Relaxed structures from a DFT study of these cases:
- octylphosphonic acid adsorbed on bare TiN(100)
- the reaction OctPO3H2 → C8H18O3P* + H* (by O-H scission, with the H going to the surface's N; OctPO3H2 = octylphosphonic acid) on bare TiN(100)

They can include metastable forms and reference structures, such as a clean host or a free molecule. Learned potentials proposed many of the starting structures, and made any amorphous part.

A slab (C8H19N80O3PTi80), relaxed in r2SCAN+rVV10 with the first 80 atoms held:
191
Lattice="13.3585 0 0 0 13.3585 0 0 0 30" pbc="T T F"
N 0 0 6
N 6.679 0 6
Ti 4.676 0.668 6
Ti 11.355 0.668 6
N 2.672 1.336 6
N 9.351 1.336 6
Ti 0.668 2.004 6
Ti 7.347 2.004 6
N 5.343 2.672 6
N 12.023 2.672 6
Ti 3.34 3.34 6
Ti 10.019 3.34 6
N 1.336 4.008 6
N 8.015 4.008 6
Ti 6.011 4.676 6
Ti 12.691 4.676 6
N 4.008 5.343 6
N 10.687 5.343 6
Ti 2.004 6.011 6
Ti 8.683 6.011 6
N 0 6.679 6
N 6.679 6.679 6
Ti 4.676 7.347 6
Ti 11.355 7.347 6
N 2.672 8.015 6
N 9.351 8.015 6
Ti 0.668 8.683 6
Ti 7.347 8.683 6
N 5.343 9.351 6
N 12.023 9.351 6
Ti 3.34 10.019 6
Ti 10.019 10.019 6
N 1.336 10.687 6
N 8.015 10.687 6
Ti 6.011 11.355 6
Ti 12.691 11.355 6
N 4.008 12.023 6
N 10.687 12.023 6
Ti 2.004 12.691 6
Ti 8.683 12.691 6
Ti 0 0 8.112
Ti 6.679 0 8.112
N 4.676 0.668 8.112
N 11.355 0.668 8.112
Ti 2.672 1.336 8.112
Ti 9.351 1.336 8.112
N 0.668 2.004 8.112
N 7.347 2.004 8.112
Ti 5.343 2.672 8.112
Ti 12.023 2.672 8.112
N 3.34 3.34 8.112
N 10.019 3.34 8.112
Ti 1.336 4.008 8.112
Ti 8.015 4.008 8.112
N 6.011 4.676 8.112
N 12.691 4.676 8.112
Ti 4.008 5.343 8.112
Ti 10.687 5.343 8.112
N 2.004 6.011 8.112
N 8.683 6.011 8.112
Ti 0 6.679 8.112
Ti 6.679 6.679 8.112
N 4.676 7.347 8.112
N 11.355 7.347 8.112
Ti 2.672 8.015 8.112
Ti 9.351 8.015 8.112
N 0.668 8.683 8.112
N 7.347 8.683 8.112
Ti 5.343 9.351 8.112
Ti 12.023 9.351 8.112
N 3.34 10.019 8.112
N 10.019 10.019 8.112
Ti 1.336 10.687 8.112
Ti 8.015 10.687 8.112
N 6.011 11.355 8.112
N 12.691 11.355 8.112
Ti 4.008 12.023 8.112
Ti 10.687 12.023 8.112
N 2.004 12.691 8.112
N 8.683 12.691 8.112
N 0 0 10.238
N 6.681 0.003 10.236
Ti 4.677 0.668 10.23
Ti 11.358 0.667 10.225
N 2.673 1.335 10.237
N 9.352 1.335 10.238
Ti 0.673 2.001 10.22
Ti 7.352 2.023 10.234
N 5.343 2.672 10.235
N 12.02 2.673 10.238
Ti 3.337 3.343 10.224
Ti 9.999 3.347 10.227
N 1.334 4.007 10.236
Ti 12.693 4.675 10.223
N 4.011 5.343 10.238
N 10.689 5.344 10.238
Ti 2.002 6.013 10.223
Ti 8.678 5.993 10.231
N 6.679 6.679 10.241
N 13.356 6.68 10.238
Ti 4.674 7.345 10.225
Ti 11.353 7.351 10.226
N 2.67 8.017 10.237
N 9.351 8.012 10.235
Ti 0.667 8.684 10.225
Ti 7.351 8.684 10.229
N 5.343 9.35 10.238
N 12.023 9.352 10.239
Ti 3.339 10.02 10.222
Ti 10.02 10.023 10.226
N 1.336 10.687 10.238
N 8.016 10.686 10.233
Ti 6.012 11.351 10.224
Ti 12.69 11.355 10.225
N 4.007 12.023 10.239
N 10.687 12.025 10.238
Ti 2.001 12.691 10.225
Ti 8.681 12.687 10.225
N 8.016 4.008 10.256
Ti 6.029 4.668 10.26
Ti 0 0.002 12.235
Ti 2.666 1.334 12.234
Ti 9.354 1.329 12.231
Ti 5.327 2.643 12.224
Ti 12.02 2.672 12.231
Ti 1.33 4.001 12.233
Ti 3.967 5.359 12.228
Ti 10.696 5.351 12.234
Ti 0.005 6.679 12.235
Ti 6.686 6.704 12.233
Ti 2.67 8.023 12.233
Ti 9.356 8.016 12.232
Ti 5.336 9.356 12.233
Ti 12.024 9.351 12.235
Ti 1.337 10.688 12.235
Ti 8.015 10.682 12.235
Ti 4.008 12.026 12.236
Ti 10.687 12.024 12.234
Ti 6.684 13.346 12.229
N 4.675 0.667 12.4
N 11.356 0.665 12.392
N 0.667 2.003 12.389
N 7.344 1.988 12.373
N 3.335 3.339 12.384
N 10.043 3.332 12.359
Ti 8.07 3.997 12.358
N 5.994 4.683 12.447
N 12.692 4.676 12.389
N 2 6.013 12.392
N 8.691 6.025 12.368
N 4.672 7.35 12.389
N 11.358 7.35 12.388
N 0.667 8.687 12.391
N 7.343 8.683 12.382
N 3.338 10.021 12.39
N 10.02 10.02 12.39
N 6.01 11.353 12.39
N 12.691 11.355 12.39
N 2.002 12.69 12.39
N 8.684 12.688 12.386
H 5.822 4.599 13.971
O 8.197 3.951 14.508
H 8.511 8.021 14.643
H 7.788 10.403 14.753
H 6.087 1.677 14.898
H 6.97 12.764 14.878
H 8.607 1.283 15.045
O 5.77 4.43 15.029
H 9.421 12.246 15.132
H 10.909 7.304 15.171
H 10.196 9.778 15.18
P 7.079 3.713 15.472
H 9.722 6.061 15.537
C 8.948 8.092 15.651
C 8.263 10.536 15.74
C 6.699 1.986 15.755
C 10.06 7.064 15.817
C 7.513 12.956 15.817
C 7.916 1.067 15.869
C 9.397 9.53 15.89
C 8.687 11.99 15.907
H 8.112 7.859 16.325
H 7.468 10.301 16.459
H 6.057 1.92 16.638
H 6.795 12.741 16.618
H 8.462 1.278 16.794
H 10.423 7.036 16.847
O 7.452 4.233 16.928
H 7.949 5.06 16.901
H 9.831 9.619 16.894
H 9.194 12.115 16.871

A slab (C8H19N80O3PTi80), relaxed in r2SCAN+rVV10 with the first 80 atoms held:
191
Lattice="13.3585 0 0 0 13.3585 0 0 0 30" pbc="T T F"
N 0 0 6
N 6.679 0 6
Ti 4.676 0.668 6
Ti 11.355 0.668 6
N 2.672 1.336 6
N 9.351 1.336 6
Ti 0.668 2.004 6
Ti 7.347 2.004 6
N 5.343 2.672 6
N 12.023 2.672 6
Ti 3.34 3.34 6
Ti 10.019 3.34 6
N 1.336 4.008 6
N 8.015 4.008 6
Ti 6.011 4.676 6
Ti 12.691 4.676 6
N 4.008 5.343 6
N 10.687 5.343 6
Ti 2.004 6.011 6
Ti 8.683 6.011 6
N 0 6.679 6
N 6.679 6.679 6
Ti 4.676 7.347 6
Ti 11.355 7.347 6
N 2.672 8.015 6
N 9.351 8.015 6
Ti 0.668 8.683 6
Ti 7.347 8.683 6
N 5.343 9.351 6
N 12.023 9.351 6
Ti 3.34 10.019 6
Ti 10.019 10.019 6
N 1.336 10.687 6
N 8.015 10.687 6
Ti 6.011 11.355 6
Ti 12.691 11.355 6
N 4.008 12.023 6
N 10.687 12.023 6
Ti 2.004 12.691 6
Ti 8.683 12.691 6
Ti 0 0 8.112
Ti 6.679 0 8.112
N 4.676 0.668 8.112
N 11.355 0.668 8.112
Ti 2.672 1.336 8.112
Ti 9.351 1.336 8.112
N 0.668 2.004 8.112
N 7.347 2.004 8.112
Ti 5.343 2.672 8.112
Ti 12.023 2.672 8.112
N 3.34 3.34 8.112
N 10.019 3.34 8.112
Ti 1.336 4.008 8.112
Ti 8.015 4.008 8.112
N 6.011 4.676 8.112
N 12.691 4.676 8.112
Ti 4.008 5.343 8.112
Ti 10.687 5.343 8.112
N 2.004 6.011 8.112
N 8.683 6.011 8.112
Ti 0 6.679 8.112
Ti 6.679 6.679 8.112
N 4.676 7.347 8.112
N 11.355 7.347 8.112
Ti 2.672 8.015 8.112
Ti 9.351 8.015 8.112
N 0.668 8.683 8.112
N 7.347 8.683 8.112
Ti 5.343 9.351 8.112
Ti 12.023 9.351 8.112
N 3.34 10.019 8.112
N 10.019 10.019 8.112
Ti 1.336 10.687 8.112
Ti 8.015 10.687 8.112
N 6.011 11.355 8.112
N 12.691 11.355 8.112
Ti 4.008 12.023 8.112
Ti 10.687 12.023 8.112
N 2.004 12.691 8.112
N 8.683 12.691 8.112
N 0 0 10.241
Ti 4.671 0.668 10.226
N 2.671 1.337 10.238
N 9.351 1.337 10.235
Ti 0.667 2.006 10.225
Ti 7.346 2.003 10.229
N 5.343 2.673 10.24
N 12.022 2.669 10.237
Ti 3.341 3.341 10.223
Ti 10.021 3.342 10.224
N 1.337 4.01 10.237
N 8.014 4.006 10.238
Ti 6.012 4.678 10.226
Ti 12.692 4.679 10.222
N 4.008 5.344 10.238
N 10.687 5.345 10.236
Ti 2.006 6.012 10.225
Ti 8.68 6.007 10.221
N 0.001 6.682 10.238
N 6.679 6.68 10.238
Ti 4.675 7.348 10.226
Ti 11.353 7.346 10.222
N 2.672 8.015 10.24
N 9.352 8.018 10.238
Ti 0.672 8.686 10.226
Ti 7.346 8.68 10.225
N 12.023 9.349 10.238
N 5.345 9.351 10.238
Ti 3.344 10.018 10.226
Ti 10.026 10.038 10.227
N 1.333 10.688 10.234
N 8.014 10.686 10.238
Ti 6.008 11.357 10.225
Ti 12.673 11.361 10.23
N 4.007 12.023 10.234
Ti 2.005 12.688 10.228
Ti 8.702 12.685 10.234
N 6.682 13.357 10.236
Ti 11.348 0.65 10.259
N 10.687 12.022 10.255
Ti 2.676 1.343 12.233
Ti 9.324 1.35 12.224
Ti 5.346 2.672 12.237
Ti 12.037 2.712 12.227
Ti 1.343 4.011 12.233
Ti 8.014 4.013 12.235
Ti 4.009 5.343 12.235
Ti 10.681 5.35 12.233
Ti -0.001 6.676 12.233
Ti 6.681 6.68 12.235
Ti 2.671 8.014 12.235
Ti 9.352 8.017 12.231
Ti 12.03 9.343 12.234
Ti 5.344 9.351 12.234
Ti 1.338 10.683 12.231
Ti 8.008 10.685 12.232
Ti 4.003 12.024 12.236
Ti 0.023 13.352 12.233
Ti 6.667 13.354 12.23
N 4.673 0.67 12.392
N 11.362 0.686 12.446
N 0.67 2.009 12.387
N 7.346 2.004 12.401
N 3.341 3.342 12.39
N 10.018 3.344 12.385
N 6.011 4.678 12.391
N 12.692 4.68 12.392
N 2.007 6.013 12.391
N 8.682 6.012 12.389
N 4.676 7.347 12.39
N 11.355 7.346 12.388
N 0.671 8.68 12.387
N 7.344 8.682 12.391
N 3.341 10.018 12.39
N 10.012 9.995 12.358
N 12.706 11.346 12.366
N 6.01 11.354 12.385
Ti 10.678 11.97 12.355
N 2.003 12.695 12.383
N 8.668 12.693 12.374
H 11.309 0.857 13.992
O 10.653 11.831 14.507
H 1.393 11.473 14.653
H 3.764 12.234 14.762
H 8.412 0.601 14.909
H 6.13 13.071 14.875
O 11.18 0.887 15.048
H 8.012 11.438 15.049
H 5.628 10.617 15.129
H 0.714 9.061 15.171
H 3.178 9.813 15.172
H 12.813 10.226 15.55
P 10.437 12.944 15.48
C 1.474 11.031 15.658
C 3.907 11.754 15.745
C 0.464 9.903 15.822
C 6.322 12.529 15.815
C 8.715 13.343 15.765
C 2.919 10.603 15.89
C 5.366 11.347 15.906
C 7.792 12.129 15.873
H 1.231 11.859 16.338
H 3.663 12.539 16.472
H 8.653 0.626 16.65
H 6.102 13.247 16.615
H 7.999 11.582 16.798
H 0.446 9.534 16.851
H 3.016 10.163 16.89
H 5.5 10.84 16.869
H 11.792 12.074 16.902
O 10.957 12.558 16.932

A slab (C8H19N80O3PTi80), relaxed in r2SCAN+rVV10 with the first 80 atoms held:
191
Lattice="13.3585 0 0 0 13.3585 0 0 0 30" pbc="T T F"
N 0 0 6
N 6.679 0 6
Ti 4.676 0.668 6
Ti 11.355 0.668 6
N 2.672 1.336 6
N 9.351 1.336 6
Ti 0.668 2.004 6
Ti 7.347 2.004 6
N 5.343 2.672 6
N 12.023 2.672 6
Ti 3.34 3.34 6
Ti 10.019 3.34 6
N 1.336 4.008 6
N 8.015 4.008 6
Ti 6.011 4.676 6
Ti 12.691 4.676 6
N 4.008 5.343 6
N 10.687 5.343 6
Ti 2.004 6.011 6
Ti 8.683 6.011 6
N 0 6.679 6
N 6.679 6.679 6
Ti 4.676 7.347 6
Ti 11.355 7.347 6
N 2.672 8.015 6
N 9.351 8.015 6
Ti 0.668 8.683 6
Ti 7.347 8.683 6
N 5.343 9.351 6
N 12.023 9.351 6
Ti 3.34 10.019 6
Ti 10.019 10.019 6
N 1.336 10.687 6
N 8.015 10.687 6
Ti 6.011 11.355 6
Ti 12.691 11.355 6
N 4.008 12.023 6
N 10.687 12.023 6
Ti 2.004 12.691 6
Ti 8.683 12.691 6
Ti 0 0 8.112
Ti 6.679 0 8.112
N 4.676 0.668 8.112
N 11.355 0.668 8.112
Ti 2.672 1.336 8.112
Ti 9.351 1.336 8.112
N 0.668 2.004 8.112
N 7.347 2.004 8.112
Ti 5.343 2.672 8.112
Ti 12.023 2.672 8.112
N 3.34 3.34 8.112
N 10.019 3.34 8.112
Ti 1.336 4.008 8.112
Ti 8.015 4.008 8.112
N 6.011 4.676 8.112
N 12.691 4.676 8.112
Ti 4.008 5.343 8.112
Ti 10.687 5.343 8.112
N 2.004 6.011 8.112
N 8.683 6.011 8.112
Ti 0 6.679 8.112
Ti 6.679 6.679 8.112
N 4.676 7.347 8.112
N 11.355 7.347 8.112
Ti 2.672 8.015 8.112
Ti 9.351 8.015 8.112
N 0.668 8.683 8.112
N 7.347 8.683 8.112
Ti 5.343 9.351 8.112
Ti 12.023 9.351 8.112
N 3.34 10.019 8.112
N 10.019 10.019 8.112
Ti 1.336 10.687 8.112
Ti 8.015 10.687 8.112
N 6.011 11.355 8.112
N 12.691 11.355 8.112
Ti 4.008 12.023 8.112
Ti 10.687 12.023 8.112
N 2.004 12.691 8.112
N 8.683 12.691 8.112
N -0.001 0.003 10.236
N 6.679 -0.001 10.236
Ti 4.656 0.678 10.236
Ti 11.351 0.666 10.216
N 9.352 1.336 10.236
Ti 0.697 2.019 10.241
Ti 7.349 2.004 10.231
N 5.339 2.673 10.238
N 12.025 2.668 10.241
Ti 3.335 3.342 10.169
Ti 10.018 3.344 10.212
N 8.014 4.01 10.232
Ti 5.992 4.677 10.236
Ti 12.701 4.673 10.24
N 10.689 5.344 10.232
Ti 2.013 5.983 10.244
Ti 8.686 6.011 10.219
N 0.001 6.679 10.242
N 6.682 6.683 10.235
Ti 4.67 7.333 10.23
Ti 11.35 7.349 10.222
N 2.668 8.014 10.236
N 9.35 8.016 10.236
Ti 0.661 8.68 10.218
Ti 7.351 8.689 10.218
N 5.343 9.35 10.234
N 12.021 9.35 10.236
Ti 3.34 10.023 10.209
Ti 10.02 10.021 10.225
N 1.336 10.688 10.234
N 8.016 10.687 10.235
Ti 12.687 11.348 10.218
Ti 6.016 11.355 10.214
N 4.01 12.02 10.235
N 10.689 12.022 10.235
Ti 2.008 12.706 10.231
Ti 8.688 12.684 10.22
N 2.676 1.347 10.256
N 1.342 4.006 10.286
N 4.004 5.333 10.252
Ti 9.339 1.337 12.233
Ti 5.455 2.63 12.229
Ti 11.995 2.648 12.232
Ti 8.034 4.028 12.229
Ti 10.698 5.34 12.236
Ti 6.698 6.691 12.228
Ti 13.347 6.703 12.241
Ti 2.654 8.041 12.222
Ti 9.351 8.014 12.231
Ti 5.341 9.337 12.228
Ti 12.024 9.354 12.232
Ti 1.336 10.702 12.228
Ti 8.012 10.686 12.231
Ti 4.027 12.003 12.231
Ti 10.685 12.026 12.232
Ti 6.687 13.337 12.227
Ti 13.337 13.352 12.223
Ti 2.656 1.207 12.331
N 0.64 1.989 12.35
Ti 4.067 5.461 12.316
N 1.982 6.037 12.347
N 4.696 0.651 12.375
N 11.347 0.662 12.385
N 7.363 1.998 12.401
N 10.015 3.339 12.38
Ti 1.187 4.045 12.381
N 6.033 4.681 12.366
N 12.664 4.68 12.407
N 8.686 6.02 12.372
N 4.683 7.376 12.399
N 11.346 7.359 12.382
N 0.663 8.692 12.383
N 7.356 8.688 12.385
N 3.339 10.02 12.379
N 10.018 10.02 12.384
N 6.017 11.348 12.381
N 12.681 11.351 12.384
N 1.996 12.665 12.399
N 8.686 12.682 12.387
N 3.426 3.32 12.64
P 3.138 3.429 14.275
O 2.648 1.639 14.391
O 3.692 5.156 14.386
O 1.668 3.856 14.507
H 2.866 5.64 14.516
H 1.718 1.688 14.643
H 5.804 4.533 14.759
H 8.011 4.823 14.813
H 10.297 5.524 14.751
H 12.576 6.558 14.776
H 4.891 1.996 14.927
H 12.281 4.042 15.08
H 7.228 2.474 15.184
H 9.797 3.111 15.228
C 4.529 2.926 15.39
C 5.674 3.906 15.64
H 0.551 5.766 15.649
C 10.509 5.079 15.742
C 12.851 6.02 15.694
C 8.116 4.338 15.799
C 11.994 4.77 15.847
C 7.036 3.266 15.92
C 9.566 3.9 15.955
H 4.058 2.583 16.317
H 5.408 4.591 16.449
H 7.905 5.139 16.52
H 10.253 5.876 16.453
H 12.688 6.718 16.519
H 12.204 4.297 16.813
H 7.067 2.793 16.908
H 9.73 3.472 16.951

A slab (C8H19N80O3PTi80), relaxed in r2SCAN+rVV10 with the first 80 atoms held:
191
Lattice="13.3585 0 0 0 13.3585 0 0 0 30" pbc="T T F"
N 0 0 6
N 6.679 0 6
Ti 4.676 0.668 6
Ti 11.355 0.668 6
N 2.672 1.336 6
N 9.351 1.336 6
Ti 0.668 2.004 6
Ti 7.347 2.004 6
N 5.343 2.672 6
N 12.023 2.672 6
Ti 3.34 3.34 6
Ti 10.019 3.34 6
N 1.336 4.008 6
N 8.015 4.008 6
Ti 6.011 4.676 6
Ti 12.691 4.676 6
N 4.008 5.343 6
N 10.687 5.343 6
Ti 2.004 6.011 6
Ti 8.683 6.011 6
N 0 6.679 6
N 6.679 6.679 6
Ti 4.676 7.347 6
Ti 11.355 7.347 6
N 2.672 8.015 6
N 9.351 8.015 6
Ti 0.668 8.683 6
Ti 7.347 8.683 6
N 5.343 9.351 6
N 12.023 9.351 6
Ti 3.34 10.019 6
Ti 10.019 10.019 6
N 1.336 10.687 6
N 8.015 10.687 6
Ti 6.011 11.355 6
Ti 12.691 11.355 6
N 4.008 12.023 6
N 10.687 12.023 6
Ti 2.004 12.691 6
Ti 8.683 12.691 6
Ti 0 0 8.112
Ti 6.679 0 8.112
N 4.676 0.668 8.112
N 11.355 0.668 8.112
Ti 2.672 1.336 8.112
Ti 9.351 1.336 8.112
N 0.668 2.004 8.112
N 7.347 2.004 8.112
Ti 5.343 2.672 8.112
Ti 12.023 2.672 8.112
N 3.34 3.34 8.112
N 10.019 3.34 8.112
Ti 1.336 4.008 8.112
Ti 8.015 4.008 8.112
N 6.011 4.676 8.112
N 12.691 4.676 8.112
Ti 4.008 5.343 8.112
Ti 10.687 5.343 8.112
N 2.004 6.011 8.112
N 8.683 6.011 8.112
Ti 0 6.679 8.112
Ti 6.679 6.679 8.112
N 4.676 7.347 8.112
N 11.355 7.347 8.112
Ti 2.672 8.015 8.112
Ti 9.351 8.015 8.112
N 0.668 8.683 8.112
N 7.347 8.683 8.112
Ti 5.343 9.351 8.112
Ti 12.023 9.351 8.112
N 3.34 10.019 8.112
N 10.019 10.019 8.112
Ti 1.336 10.687 8.112
Ti 8.015 10.687 8.112
N 6.011 11.355 8.112
N 12.691 11.355 8.112
Ti 4.008 12.023 8.112
Ti 10.687 12.023 8.112
N 2.004 12.691 8.112
N 8.683 12.691 8.112
N 6.677 -0.001 10.234
Ti 4.681 0.667 10.212
Ti 11.37 0.674 10.214
N 2.671 1.338 10.233
N 9.354 1.335 10.236
Ti 0.641 1.99 10.237
Ti 7.346 2.006 10.229
N 5.341 2.674 10.235
Ti 3.34 3.345 10.219
Ti 10.041 3.332 10.235
N 1.337 4.007 10.235
N 8.017 4.009 10.238
Ti 6.005 4.681 10.222
Ti 12.688 4.66 10.233
N 4.006 5.345 10.237
N 10.686 5.344 10.239
Ti 2.009 6.021 10.226
Ti 8.68 6.01 10.218
N -0.001 6.677 10.235
N 6.678 6.68 10.238
Ti 4.672 7.347 10.229
Ti 11.354 7.343 10.215
N 2.672 8.017 10.232
N 9.35 8.011 10.236
Ti 0.672 8.683 10.22
Ti 7.345 8.68 10.222
N 5.343 9.351 10.237
N 12.025 9.35 10.238
Ti 3.339 10.013 10.221
Ti 10.016 10.017 10.229
N 1.337 10.686 10.236
N 8.013 10.684 10.235
Ti 6.013 11.353 10.219
Ti 12.697 11.375 10.235
N 4.005 12.023 10.234
N 10.687 12.025 10.236
Ti 1.988 12.694 10.229
Ti 8.683 12.691 10.227
N 13.356 -0.001 10.27
N 12.022 2.669 10.27
Ti 2.697 1.349 12.219
Ti 9.251 1.369 12.219
Ti 5.355 2.672 12.233
Ti 1.358 4.023 12.226
Ti 8.008 4.025 12.23
Ti 4.01 5.343 12.236
Ti 10.669 5.356 12.236
Ti 6.682 6.681 12.234
Ti 13.354 6.67 12.229
Ti 2.665 8.017 12.238
Ti 9.353 8.024 12.233
Ti 12.036 9.335 12.23
Ti 5.345 9.355 12.23
Ti 1.339 10.673 12.234
Ti 7.998 10.68 12.231
Ti 10.651 11.921 12.219
Ti 3.997 12.025 12.227
Ti 6.661 13.343 12.231
N 0.696 2.018 12.329
N 11.303 0.639 12.433
N 4.678 0.669 12.384
N 7.33 2.009 12.404
Ti 12.06 2.78 12.368
N 3.345 3.344 12.384
N 10.004 3.344 12.379
N 6.008 4.684 12.391
N 12.698 4.698 12.394
N 2.011 6.017 12.39
N 8.679 6.015 12.387
N 11.355 7.347 12.384
N 4.677 7.351 12.386
N 0.669 8.681 12.383
N 7.34 8.68 12.388
N 3.346 10.018 12.362
N 10.012 10 12.403
N 12.686 11.338 12.376
N 6.007 11.351 12.389
N 2.03 12.684 12.39
N 8.675 12.686 12.39
Ti 0.112 13.312 12.37
H 11.379 0.67 13.452
O 13.294 0.175 14.474
O 12.147 2.466 14.469
H 2.843 8.742 14.519
H 2.043 2.03 14.732
H 0.751 4.217 14.791
H 3.228 4.3 15.084
H 1.747 10.957 15.052
P 13.109 1.513 15.161
H 4.179 6.703 15.203
H 1.76 6.359 15.264
C 1.341 2.279 15.534
C 2.513 8.969 15.545
H 3.46 10.919 15.487
H 1.502 8.565 15.641
C 1.229 3.793 15.687
C 2.483 10.48 15.709
C 2.557 4.496 15.932
C 2.362 5.996 16.105
C 3.664 6.784 16.172
H 1.72 1.813 16.447
H 0.533 4.024 16.502
C 3.465 8.262 16.503
H 4.435 8.771 16.481
O 12.532 1.274 16.64
H 11.589 1.465 16.675
H 2.215 10.757 16.732
H 3.05 4.074 16.816
H 4.33 6.33 16.914
H 1.772 6.182 17.012
H 3.087 8.364 17.527

A slab (C8H19N80O3PTi80), relaxed in r2SCAN+rVV10 with the first 80 atoms held:
191
Lattice="13.3585 0 0 0 13.3585 0 0 0 30" pbc="T T F"
N 0 0 6
N 6.679 0 6
Ti 4.676 0.668 6
Ti 11.355 0.668 6
N 2.672 1.336 6
N 9.351 1.336 6
Ti 0.668 2.004 6
Ti 7.347 2.004 6
N 5.343 2.672 6
N 12.023 2.672 6
Ti 3.34 3.34 6
Ti 10.019 3.34 6
N 1.336 4.008 6
N 8.015 4.008 6
Ti 6.011 4.676 6
Ti 12.691 4.676 6
N 4.008 5.343 6
N 10.687 5.343 6
Ti 2.004 6.011 6
Ti 8.683 6.011 6
N 0 6.679 6
N 6.679 6.679 6
Ti 4.676 7.347 6
Ti 11.355 7.347 6
N 2.672 8.015 6
N 9.351 8.015 6
Ti 0.668 8.683 6
Ti 7.347 8.683 6
N 5.343 9.351 6
N 12.023 9.351 6
Ti 3.34 10.019 6
Ti 10.019 10.019 6
N 1.336 10.687 6
N 8.015 10.687 6
Ti 6.011 11.355 6
Ti 12.691 11.355 6
N 4.008 12.023 6
N 10.687 12.023 6
Ti 2.004 12.691 6
Ti 8.683 12.691 6
Ti 0 0 8.112
Ti 6.679 0 8.112
N 4.676 0.668 8.112
N 11.355 0.668 8.112
Ti 2.672 1.336 8.112
Ti 9.351 1.336 8.112
N 0.668 2.004 8.112
N 7.347 2.004 8.112
Ti 5.343 2.672 8.112
Ti 12.023 2.672 8.112
N 3.34 3.34 8.112
N 10.019 3.34 8.112
Ti 1.336 4.008 8.112
Ti 8.015 4.008 8.112
N 6.011 4.676 8.112
N 12.691 4.676 8.112
Ti 4.008 5.343 8.112
Ti 10.687 5.343 8.112
N 2.004 6.011 8.112
N 8.683 6.011 8.112
Ti 0 6.679 8.112
Ti 6.679 6.679 8.112
N 4.676 7.347 8.112
N 11.355 7.347 8.112
Ti 2.672 8.015 8.112
Ti 9.351 8.015 8.112
N 0.668 8.683 8.112
N 7.347 8.683 8.112
Ti 5.343 9.351 8.112
Ti 12.023 9.351 8.112
N 3.34 10.019 8.112
N 10.019 10.019 8.112
Ti 1.336 10.687 8.112
Ti 8.015 10.687 8.112
N 6.011 11.355 8.112
N 12.691 11.355 8.112
Ti 4.008 12.023 8.112
Ti 10.687 12.023 8.112
N 2.004 12.691 8.112
N 8.683 12.691 8.112
N -0.001 0.005 10.238
N 6.683 -0.001 10.235
Ti 4.679 0.665 10.231
Ti 11.363 0.692 10.237
N 2.669 1.336 10.236
N 9.35 1.336 10.239
Ti 0.659 2.019 10.218
Ti 7.351 2.002 10.216
N 5.344 2.672 10.237
Ti 3.319 3.344 10.234
Ti 10.034 3.338 10.232
N 8.017 4.008 10.236
Ti 6.01 4.676 10.218
Ti 12.705 4.651 10.236
N 4.009 5.344 10.239
N 10.688 5.345 10.231
Ti 2.002 5.997 10.232
Ti 8.677 6.018 10.223
N -0.001 6.68 10.231
N 6.677 6.679 10.237
Ti 4.678 7.347 10.222
Ti 11.349 7.35 10.217
N 2.672 8.013 10.235
N 9.349 8.015 10.232
Ti 0.672 8.689 10.213
Ti 7.349 8.683 10.227
N 5.343 9.35 10.237
N 12.022 9.35 10.234
Ti 3.342 10.02 10.219
Ti 10.012 10.013 10.224
N 1.337 10.686 10.234
N 8.015 10.686 10.233
Ti 6.015 11.352 10.225
Ti 12.689 11.356 10.23
N 4.01 12.02 10.236
N 10.686 12.025 10.238
Ti 2.001 12.692 10.228
Ti 8.682 12.687 10.22
N 12.025 2.674 10.272
N 1.337 4.005 10.27
Ti 6.671 0.001 12.238
Ti 2.772 1.296 12.219
Ti 9.337 1.321 12.236
Ti 5.359 2.683 12.23
Ti 8.025 4.006 12.229
Ti 4.025 5.345 12.237
Ti 10.674 5.37 12.223
Ti 6.679 6.675 12.233
Ti 13.344 6.706 12.217
Ti 2.671 8.003 12.229
Ti 9.353 8.017 12.234
Ti 5.339 9.348 12.232
Ti 12.024 9.364 12.23
Ti 1.35 10.67 12.231
Ti 8.015 10.686 12.233
Ti 4.013 12.005 12.231
Ti 10.67 12.018 12.23
Ti 13.322 13.263 12.223
N 12.681 4.71 12.323
N 4.692 0.66 12.405
N 11.347 0.658 12.388
N 0.681 1.947 12.44
N 7.347 2.004 12.385
Ti 11.908 2.718 12.374
N 3.356 3.333 12.373
N 9.992 3.352 12.386
Ti 1.383 4.116 12.365
N 6.015 4.678 12.386
N 2.01 6.033 12.398
N 8.676 6.019 12.387
N 4.682 7.349 12.387
N 11.352 7.356 12.373
N 0.667 8.686 12.385
N 7.344 8.681 12.382
N 3.342 10.014 12.387
N 10.011 10.017 12.383
N 6.012 11.343 12.383
N 12.684 11.339 12.406
N 2.007 12.682 12.39
N 8.679 12.687 12.378
H 0.724 2.065 13.457
O 12.125 2.951 14.481
O 1.173 3.835 14.467
H 10.714 5.639 14.707
H 13.221 6.124 14.713
H 9.299 7.766 14.775
H 7.986 9.961 14.804
H 6.701 12.169 14.815
H 11.786 7.926 15.041
H 9.236 12.118 15.012
H 10.482 9.965 15.109
P 13.179 3.811 15.154
C 12.734 5.53 15.495
C 11.269 5.934 15.611
H 7.364 0.218 15.666
C 9.769 8.043 15.735
C 7.24 12.492 15.713
C 11.167 7.444 15.809
C 8.462 10.258 15.754
C 8.58 11.777 15.822
C 9.809 9.561 15.877
H 10.785 5.396 16.433
H 13.266 5.783 16.419
H 9.12 7.605 16.503
H 7.781 9.903 16.537
O 13.345 3.23 16.643
H 6.597 12.266 16.568
H 12.988 2.337 16.692
H 11.62 7.706 16.772
H 10.259 9.815 16.845
H 9.077 12.059 16.757
